Relaxed point defects in Hf2AlN (P63/mmc)

Each is one defect in a periodic cell, named by the atoms that it adds and removes. Nearby atoms may have rearranged, and its site needn't be the most stable one. Unless it was free, the lattice is the bulk crystal's, which may come from another functional.

P in place of one N atom (Al18Hf36N17P), relaxed in r2SCAN:
72
Lattice="-9.5523 0 0 4.7761 -8.2725 0 0 0 14.2382" pbc="T T T"
P -4.772 -8.27 0.001
N -1.561 -8.27 0.001
N 1.568 -8.27 0.001
N -6.378 -5.489 0.001
N -3.167 -5.489 0.001
N -7.943 -2.779 0.001
N -4.772 -2.755 0.013
N -1.602 -2.779 0.001
Hf 0.004 -7.345 1.29
Hf -4.773 -4.585 1.283
Hf -1.583 -4.597 1.29
Hf 1.59 -4.597 1.291
Hf -6.357 -1.841 1.283
Hf -3.188 -1.841 1.285
Hf -3.068 -7.286 1.355
Hf 3.075 -7.287 1.355
Hf 0.003 -1.966 1.355
Al -4.773 -6.4 3.575
Al -1.538 -6.403 3.595
Al 1.545 -6.403 3.595
Al -6.366 -3.675 3.568
Al -3.179 -3.677 3.569
Al 0.004 -3.734 3.595
Al -7.929 -0.934 3.575
Al -4.774 -0.915 3.569
Al -1.619 -0.935 3.575
Hf -3.181 -7.352 5.835
Hf 3.188 -7.351 5.835
Hf -4.773 -4.592 5.848
Hf -6.363 -1.837 5.848
Hf -3.182 -1.837 5.847
Hf 0.004 -1.836 5.835
Hf 0.004 -7.353 5.853
Hf -1.59 -4.593 5.853
Hf 1.597 -4.593 5.852
N -4.773 -8.271 7.12
N -1.596 -8.271 7.12
N 1.603 -8.271 7.12
N -6.361 -5.519 7.12
N -3.184 -5.519 7.12
N 0.004 -5.513 7.121
N -4.773 -2.756 7.12
N -7.96 -2.749 7.12
N -1.585 -2.749 7.12
Hf -4.772 -6.432 8.405
Hf -1.587 -6.431 8.393
Hf 1.594 -6.431 8.393
Hf -6.366 -3.676 8.388
Hf -3.179 -3.675 8.388
Hf 0.003 -3.676 8.393
Hf -7.957 -0.917 8.405
Hf -4.773 -0.915 8.388
Hf -1.588 -0.917 8.405
Al -4.773 -4.534 10.645
Al -6.313 -1.867 10.645
Al -3.232 -1.866 10.645
Al 0.002 -7.354 10.672
Al -3.154 -7.336 10.666
Al 3.159 -7.334 10.666
Al -1.591 -4.594 10.672
Al 1.597 -4.593 10.672
Al 0.004 -1.869 10.666
Hf -4.773 -6.302 12.885
Hf -6.359 -3.671 12.95
Hf -7.844 -0.982 12.885
Hf -1.701 -0.982 12.886
Hf -1.581 -6.428 12.958
Hf 1.588 -6.427 12.957
Hf -3.186 -3.671 12.95
Hf 0.004 -3.683 12.957
Hf -4.772 -0.924 12.95
N 0.004 -5.513 14.227
